Relaxed structures: amorphous Si50Al29Hf21 oxide

A learned potential made each cell by melting and quenching, and DFT then relaxed it at 0 K.

A cell of the glass, with its volume free (Al10Hf7O63Si17), relaxed in r2SCAN+rVV10:
97
Lattice="10.9717 0 0 0 10.9717 0 0 0 10.9717" pbc="T T T"
Al 9.353 7.209 0.231
Si 5.206 7.378 0.28
Al 2.765 1.789 0.4
Si 2.654 8.916 0.547
O 6.461 8.226 0.741
O 9.111 8.921 0.707
Hf 1.27 6.123 0.84
Al 7.429 9.608 0.813
O 4.369 1.766 1.018
O 7.183 2.192 1.042
Si 5.535 2.867 1.097
O 4.706 6.173 1.185
O 3.048 10.259 1.429
O 1.974 7.8 1.534
O 0.019 10.719 1.522
O 1.526 2.094 1.751
O 0.159 4.551 1.792
O 9.938 6.68 1.785
O 2.688 4.802 2.097
Si 0.245 1.14 2.318
Al 9.671 9.638 2.279
O 9.9 2.021 2.398
Al 8.304 2.699 2.403
O 5.443 3.771 2.413
O 7.932 10.299 2.426
O 8.513 4.398 2.473
Al 1.47 3.703 2.6
Al 4.397 5.186 2.564
Si 9.83 5.285 2.565
O 4.455 8.506 2.875
Si 3.879 10.03 2.85
O 5.127 0.047 3.086
Al 6.799 0.172 3.561
O 10.519 9.14 3.636
O 7.547 1.839 3.753
O 0.688 0.762 3.857
O 2.696 9.782 4.032
O 10.29 5.601 4.06
O 4.38 6.046 4.105
O 1.117 3.347 4.23
O 3.01 1.624 4.646
Hf 3.722 7.924 4.646
Al 0.94 9.402 4.595
Si 1.433 1.891 4.803
O 1.603 7.79 5.121
O 4.818 3.495 5.201
O 7.068 10.735 5.219
Hf 8.332 2.113 5.639
Si 10.16 5.184 5.609
O 9.551 3.665 5.665
O 5.1 8.846 5.696
Si 4.005 2.247 5.776
Hf 4.808 5.241 6.085
O 6.57 6.048 6.116
O 4.963 1.042 6.234
O 0.676 5.453 6.245
Si 6.465 9.594 6.211
O 0.568 10.061 6.172
O 0.887 1.663 6.316
O 9.184 6.26 6.325
O 3.222 6.507 6.328
O 7.643 8.48 6.285
Si 1.607 6.783 6.448
O 9.393 0.741 6.499
Si 7.773 6.934 6.726
Si 10.914 0.379 6.828
O 7.123 2.812 6.925
O 3.099 2.693 7.042
O 6.115 10.307 7.669
Si 5.078 0.586 7.796
O 1.267 7.49 7.818
O 4.456 4.762 7.967
O 7.678 6.988 8.339
O 3.581 0.268 8.353
O 0.32 0.668 8.402
Hf 2.206 1.65 8.485
Si 6.8 2.94 8.503
O 5.535 1.904 8.671
O 6.996 4.516 8.797
O 10.268 9.277 9.142
Al 0.55 8.083 9.23
O 7.908 2.23 9.428
Si 7.133 5.978 9.462
Hf 4.024 4.744 9.821
O 5.59 6.469 9.876
O 2.858 2.98 9.955
O 2.417 5.785 10.322
Hf 10.926 10.724 10.259
O 1.712 0.822 10.398
O 10.912 6.894 10.401
O 1.529 9.163 10.358
Si 7.867 1.251 10.689
O 5.486 3.75 10.736
O 8.128 6.115 10.697
O 6.982 10.896 10.721
O 3.989 8.356 10.805
O 9.411 0.907 10.879

A cell of the glass, with its volume free (Al10Hf7O63Si17), relaxed in r2SCAN+rVV10:
97
Lattice="10.7093 0 0 0 10.7093 0 0 0 10.7093" pbc="T T T"
Hf 5.607 2.94 0.03
O 0.993 3.174 0.241
O 8.963 5.239 0.333
O 1.806 0.687 0.512
O 7.681 10.132 0.639
Si 5.72 6.195 0.852
Al 8.658 6.801 0.948
O 6.79 1.799 1.025
O 3.85 2.26 1.045
O 5.73 4.622 1.061
O 4.334 6.902 1.107
O 10.433 9.737 1.173
O 4.049 10.022 1.176
Si 0.95 6.594 1.357
Al 3.405 8.282 1.499
O 10.156 7.227 1.723
Si 7.418 0.511 1.824
Hf 0.043 0.961 1.829
Al 0.713 3.718 1.917
O 7.036 6.724 1.919
O 9.816 3.023 2.09
O 1.752 7.864 2.08
O 1.217 5.288 2.214
O 8.872 0.767 2.527
O 1.566 2.38 2.649
Al 0.205 8.777 2.604
Al 3.327 2.269 2.724
Al 4.697 10.268 2.82
O 6.316 10.706 2.891
O 8.562 5.008 3.024
O 1.093 10.295 3.139
O 4.15 8.623 3.167
Si 8.747 3.4 3.285
Si 7.351 5.976 3.444
O 7.22 2.891 3.495
O 4.53 3.176 3.476
O 3.45 0.628 3.573
O 6.095 5.198 4.055
O 10.171 8.448 4.121
Si 5.874 3.541 4.205
Si 2.059 0.055 4.363
O 7.946 7.081 4.427
O 9.586 3.132 4.622
Al 3.685 8.079 4.756
O 10.45 5.986 5.014
O 2.853 6.641 5.019
Si 9.487 7.287 4.989
O 1.281 1.185 5.141
O 2.638 9.512 5.283
O 2.334 3.862 5.451
O 5.825 3.095 5.754
Hf 1.495 5.584 5.912
O 4.887 8.831 5.87
O 7.681 10.262 6.121
Si 9.48 3.204 6.236
Hf 1.772 2.398 6.616
O 9.223 7.754 6.551
O 9.343 1.66 6.739
O 8.219 4.037 6.747
O 10.397 10.009 6.68
O 0.199 3.751 6.773
Si 3.728 9.792 6.803
Si 8.964 0.104 6.925
O 3.102 0.63 6.908
Al 6.387 9.366 6.861
O 0.974 7.419 7.043
Si 10.469 8.496 7.271
Hf 6.44 3.673 7.537
O 3.523 2.953 7.577
O 5.161 10.447 7.567
O 3.099 8.756 7.859
O 5.078 5.035 7.987
O 2.467 5.541 7.998
O 6.847 8.144 7.997
Al 4.35 1.281 8.051
Si 3.625 4.422 8.355
O 8.625 10.558 8.493
O 8.28 5.908 8.6
O 5.71 2.177 8.707
O 1.279 2.115 8.795
Hf 1.896 7.542 8.887
O 0.02 8.645 8.907
Si 7.413 7.197 9.111
O 9.729 3.591 9.181
O 3.582 0.804 9.607
O 7.185 3.834 9.582
Si 8.575 4.642 9.617
Si 0.027 2.496 9.76
O 3.581 3.798 9.872
O 6.261 6.655 10.121
O 8.444 7.889 10.246
Hf 9.246 9.872 10.211
Al 2.583 2.311 10.399
O 2.613 8.861 10.429
O 10.015 1.222 10.51
O 1.275 6.501 10.509
Si 2.99 10.434 10.685

A cell of the glass, with its volume free (Al10Hf8O67Si18), relaxed in r2SCAN+rVV10:
103
Lattice="11.1509 0 0 0 11.1509 0 0 0 11.1509" pbc="T T T"
O 4.154 4.061 0.13
Si 4.943 0.74 0.228
O 0.452 0.669 0.296
O 1.228 9.463 0.256
O 6.143 10.825 0.379
Al 8.446 3.511 0.513
O 3.53 10.988 0.571
O 6.681 4.16 0.668
O 8.692 10.481 0.871
O 9.933 4.235 1.025
O 1.613 4.097 1.079
O 3.799 8.09 1.063
Hf 10.571 10.284 1.211
O 5.181 1.956 1.31
Si 5.218 3.599 1.281
O 8.236 2.076 1.417
Hf 0.994 2.143 1.667
Al 3.565 9.593 1.872
Hf 0.091 5.296 2.029
O 10.834 0.681 2.635
O 1.225 6.843 2.602
O 2.353 1.328 2.683
O 4.684 4.176 2.696
O 10.837 8.987 2.65
Si 7.761 1.88 2.931
O 4.769 10.284 2.873
O 7.12 0.409 3.12
O 2.33 9.255 3.155
O 0.519 3.645 3.284
Si 0.978 8.266 3.276
O 9.944 5.897 3.457
O 6.817 3.013 3.562
Si 5.763 11.075 3.823
O 9.037 1.991 3.929
Si 10.215 0.952 4.108
Al 3.091 1.181 4.236
O 4.88 1.267 4.264
Hf 5.125 3.38 4.456
O 9.728 10.766 4.814
O 3.097 2.803 4.933
Si 0.199 3.395 4.865
O 1.005 8.299 4.936
O 0.175 1.761 5.013
Si 9.557 5.693 5
Al 2.634 9.21 5.096
O 4.217 8.523 5.238
O 6.144 10.313 5.175
O 9.976 4.108 5.32
O 2.458 11.059 5.315
O 8.183 6.167 5.628
O 1.219 4.071 6.013
O 5.762 4.513 5.968
O 10.695 6.313 6.071
O 9.368 8.524 6.121
Si 5.416 9.192 6.114
Si 9.437 10.121 6.258
Al 2.561 2.955 6.625
O 6.566 8.275 6.697
Al 8.014 7.378 6.943
O 2.107 9.072 6.9
Hf 0.211 8.056 7.021
Al 0.209 5.048 7.13
O 10.888 10.249 7.064
O 8.296 10.788 7.129
Hf 1.494 0.055 7.157
O 8.064 3.865 7.243
Si 6.655 4.649 7.292
O 1.414 1.905 7.398
O 3.998 2.685 7.431
O 4.601 9.908 7.36
O 6.597 1.523 7.767
O 1.179 6.311 7.865
O 7.042 6.085 8.03
Si 7.957 0.826 8.181
O 9.269 1.818 8.193
O 10.457 4.22 8.308
Si 9.086 3.414 8.423
O 9.261 7.7 8.387
Al 5.246 2.31 8.512
Hf 3.332 9.17 8.624
O 5.881 4.035 8.668
O 0.905 8.563 8.977
O 2.31 10.897 9.052
Al 1.842 6.128 9.484
O 2.205 4.452 9.618
O 3.221 7.24 9.626
O 7.921 0.293 9.7
O 4.812 1.406 9.936
O 8.358 3.696 9.89
Hf 6.785 5.382 10.043
Si 8.814 7.874 9.954
O 4.753 9.092 9.985
O 7.615 8.929 10.213
O 8.376 6.447 10.544
Si 0.56 8.266 10.522
Al 2.06 0.292 10.735
O 5.485 6.588 10.772
O 0.823 6.694 10.842
Si 4.383 7.733 10.778
O 10.106 8.545 10.804
Si 7.557 10.419 10.879
O 2.307 2.099 11.034
Si 2.609 3.704 10.961

A cell of the glass, with its volume free (Al10Hf7O63Si17), relaxed in r2SCAN+rVV10:
97
Lattice="10.8114 0 0 0 10.8114 0 0 0 10.8114" pbc="T T T"
Hf 2.232 9.977 0.492
O 1.608 5.622 0.602
O 0.334 1.276 0.678
O 10.211 6.366 0.936
O 8.75 2.701 1.178
Al 0.085 4.646 1.176
Si 4.547 7.907 1.322
Si 9.578 9.736 1.334
O 4.397 3.011 1.392
Hf 3.209 4.828 1.403
O 4.454 6.302 1.423
O 2.631 0.975 1.453
Hf 1.024 7.373 1.634
O 3.028 8.518 1.639
O 0.416 9.452 1.61
O 1.429 3.44 1.719
O 8.646 8.452 1.692
Si 1.326 1.824 1.934
O 8.91 0.187 2.093
O 6.622 1.633 2.156
Si 8.269 1.673 2.312
Al 9.211 6.465 2.346
O 5.62 8.577 2.283
Si 5.489 2.694 2.628
O 9.827 4.743 2.716
Al 7.237 8.264 2.734
O 7.532 6.46 2.783
O 5.988 4.179 2.927
O 2.07 6.22 2.941
O 10.414 7.432 3.259
O 1.071 1.589 3.519
O 8.733 2.228 3.73
O 4.617 1.947 3.768
Al 6.663 5.403 3.961
O 2.734 10.139 4.048
Al 9.418 3.755 4.159
O 7.727 8.897 4.269
Si 2.155 6.278 4.602
O 3.103 5.035 4.807
Hf 3.713 0.726 4.983
O 7.998 4.569 4.981
Al 10.496 7.603 4.982
O 2.824 7.729 5.028
Si 0.99 2.212 5.082
O 0.074 3.5 5.067
O 6.478 6.737 5.1
Si 2.165 9.188 5.246
O 0.741 6.282 5.367
O 0.525 9.109 5.411
O 5.529 4.213 5.489
Si 7.445 7.94 5.522
O 2.641 2.441 5.552
Al 3.821 3.959 5.888
O 5.204 10.744 5.913
O 0.507 1.063 6.099
O 9.053 7.541 6.057
Si 6.952 4.216 6.262
O 2.508 10.104 6.572
O 6.824 8.733 6.776
O 7.242 2.797 6.876
Si 5.966 10.04 7.133
O 6.983 5.346 7.424
Hf 0.583 10.422 7.418
O 3.759 4.236 7.573
O 7.015 0.331 7.721
O 9.446 9.751 7.746
Al 9.56 7.982 7.785
O 0.605 8.244 7.941
O 9.392 4.654 8.056
Al 6.671 2.003 8.254
O 4.955 9.647 8.334
O 1.315 4.196 8.404
Si 8.058 5.54 8.614
Si 2.831 4.78 8.73
O 2.652 6.424 8.702
O 8.434 7.1 8.733
O 10.397 1.176 8.773
O 5.155 2.095 9.041
Si 10.725 4.719 8.957
Si 1.338 7.299 9.084
Hf 8.491 0.031 9.217
O 0.095 6.288 9.249
O 7.961 2.001 9.473
O 1.406 10.528 9.486
O 2.065 2.106 9.689
Si 0.75 1.217 9.882
Si 5.283 9.726 9.923
O 7.661 4.777 9.98
O 3.443 4.254 10.19
O 6.802 10.178 10.176
Hf 3.877 2.065 10.445
Al 8.541 3.35 10.439
O 10.313 3.934 10.372
O 1.573 8.134 10.446
O 4.867 8.303 10.584
O 9.571 9.942 10.555
O 4.107 10.735 10.563

A cell of the glass, with its volume free (Al10Hf7O63Si17), relaxed in r2SCAN+rVV10:
97
Lattice="10.6776 0 0 0 10.6776 0 0 0 10.6776" pbc="T T T"
O 5.073 4.982 0.014
Si 9.743 7.613 0.537
O 0.487 6.883 0.572
O 5.49 10.498 0.665
O 6.39 7.337 0.905
O 0.425 4.094 1.321
Al 4.989 6.174 1.286
O 9.579 0.29 1.569
O 5.709 2.363 1.717
O 3.465 6.922 1.7
Al 1.73 7.289 1.674
O 9.04 7.982 1.929
O 1.252 8.821 2.276
Al 7.383 8.11 2.362
O 4.006 9.664 2.534
Hf 5.46 0.336 2.574
O 7.134 9.845 2.718
Si 0.783 4.486 2.827
O 4.821 5.093 2.791
O 1.653 5.889 2.948
O 1.619 0.738 2.979
O 9.372 2.283 3.203
O 7.445 4.17 3.234
Hf 8.767 0.403 3.28
Al 3.425 6.062 3.426
Si 1.189 9.896 3.449
Hf 5.692 3.324 3.522
O 1.773 3.39 3.512
O 3.985 1.926 3.582
O 10.08 4.745 3.643
Si 2.365 1.892 3.828
Si 8.863 3.662 3.789
O 7.002 7.212 3.776
O 6.831 1.473 3.987
Si 3.82 9.147 4.029
O 10.372 10.007 4.133
O 4.141 7.547 4.222
O 2.311 9.419 4.552
O 4.946 9.989 4.831
O 3.364 5.497 5.139
Si 7.539 7.44 5.291
O 8.601 8.67 5.303
O 1.984 1.61 5.397
O 8.681 3.442 5.439
O 8.88 0.564 5.525
O 5.833 3.202 5.666
O 8.24 6.121 5.878
Al 4.616 6.88 5.88
Si 9.647 9.79 5.885
Hf 7.426 1.815 6.101
O 6.159 7.858 6.136
Al 2.16 4.93 6.287
O 0.409 4.847 6.429
Al 9.283 4.856 6.364
O 0.439 9.537 6.512
O 4.172 0.932 6.794
Si 2.807 1.765 6.775
O 3.121 3.432 6.77
Al 4.847 3.898 6.903
O 3.743 8.065 6.915
Hf 5.036 9.784 6.897
O 4.94 5.642 7.129
O 6.796 0.053 7.329
O 2.136 6.138 7.586
O 9.05 9.713 7.611
O 8.072 2.449 7.827
O 1.977 1.47 8.104
O 9.309 4.644 8.152
Al 0.361 5.575 8.211
O 10.364 7.143 8.159
Si 2.982 7.393 8.229
Hf 0.232 8.946 8.424
Si 7.773 10.087 8.541
O 5.182 3.897 8.623
O 4.766 9.655 8.849
Si 5.127 5.545 8.949
O 2.095 8.494 8.929
Si 8.732 3.356 9.004
O 6.569 6.252 9.034
O 3.993 6.683 9.279
O 7.224 8.728 9.274
O 5.074 1.531 9.503
O 1.08 4.681 9.491
O 0.448 0.216 9.628
O 8.197 0.437 9.687
Si 1.831 1.047 9.673
O 9.982 2.784 9.889
Si 4.604 0.064 10.028
Si 7.216 7.301 10.039
O 7.601 3.61 10.12
O 3.005 0.171 10.32
O 9.836 8.96 10.284
O 8.652 6.692 10.42
Hf 5.801 3.038 10.487
Si 0.634 3.54 10.493
Al 9.646 0.046 10.589
O 1.758 2.376 10.594

A cell of the glass, with its volume free (Al10Hf7O63Si17), relaxed in r2SCAN+rVV10:
97
Lattice="10.6648 0 0 0 10.6648 0 0 0 10.6648" pbc="T T T"
O 7.354 4.85 0.119
Hf 5.001 5.755 0.217
Si 8.56 6.081 0.229
Si 4.186 9.342 0.219
Al 9.52 0.018 0.282
O 2.437 3.197 0.354
O 3.846 7.712 0.437
Si 0.627 8.499 0.47
Hf 0.498 2.317 0.637
Si 7.593 3.112 0.562
O 1.083 6.947 0.622
O 9.908 9.099 0.931
O 3.054 5.446 0.991
O 4.876 3.832 1.545
Si 3.266 3.827 1.6
O 0.397 4.184 1.577
O 1.736 9.068 1.621
O 4.617 10.113 1.576
O 9.673 1.164 1.736
O 1.672 1.105 1.763
O 8.966 6.274 1.792
Al 2.547 7.208 1.755
O 5.746 6.052 2.047
O 7.416 3.102 2.126
Si 1.624 10.438 2.639
Al 6.259 4.295 2.702
O 3.698 7.644 3
O 8.205 10.182 3.012
O 2.669 3.691 3.078
Si 9.475 0.458 3.237
O 1.619 6.525 3.203
Si 4.49 10.382 3.165
Si 8.343 6.395 3.281
Al 5.378 7.349 3.296
Hf 0.947 4.673 3.448
O 7.203 7.588 3.371
O 0.248 10.371 3.502
O 5.011 1.208 3.59
O 2.932 10.34 3.581
O 7.555 5.049 3.685
O 5.505 9.273 3.854
Al 7.287 9.212 4.046
O 5.349 3.791 4.314
O 10.178 3.971 4.498
O 9.421 6.566 4.466
Al 2.827 6.922 4.536
O 9.152 1.332 4.574
O 4.733 6.342 4.701
Si 5.237 2.177 4.857
O 6.706 1.911 5.438
Si 5.373 5.063 5.445
O 2.684 8.39 5.411
O 2.072 5.56 5.583
O 7.809 9.014 5.635
Hf 9.033 5.005 5.728
Si 8.255 1.679 5.884
O 4.069 2.19 5.959
O 6.886 5.404 5.976
O 8.823 3.012 6.605
Si 3.036 9.144 6.745
O 4.002 10.464 6.682
O 4.753 4.695 6.86
O 8.2 0.519 7.01
Si 1.3 5.682 7.046
O 0.014 4.64 7.072
O 0.583 7.114 7.055
Si 8.126 9.559 7.085
Si 3.772 1.297 7.315
O 1.647 9.686 7.473
O 3.858 8.132 7.701
O 8.4 5.411 7.837
O 9.426 9.067 7.846
Al 0.366 8.531 7.926
Hf 6.392 5.121 8
O 2.4 1.401 8.115
O 6.928 8.925 8.057
O 4.985 1.62 8.373
O 7.085 3.262 8.438
O 2.02 5.521 8.523
Al 5.333 8.259 8.486
Hf 9.369 3.791 8.572
Al 1.753 0.031 9.082
O 5.643 6.636 9.118
Si 5.761 2.691 9.248
O 0.489 3.396 9.475
O 5.024 4.163 9.508
O 0.901 8.844 9.589
Al 7.387 9.022 9.872
O 0.302 0.663 10.036
O 9.824 5.497 10.035
O 5.576 9.151 10.027
O 3.15 10.169 10.021
O 8.048 10.53 10.161
Hf 1.27 5.061 10.295
O 7.883 7.431 10.374
O 8.993 2.808 10.477
O 6.385 2.192 10.63
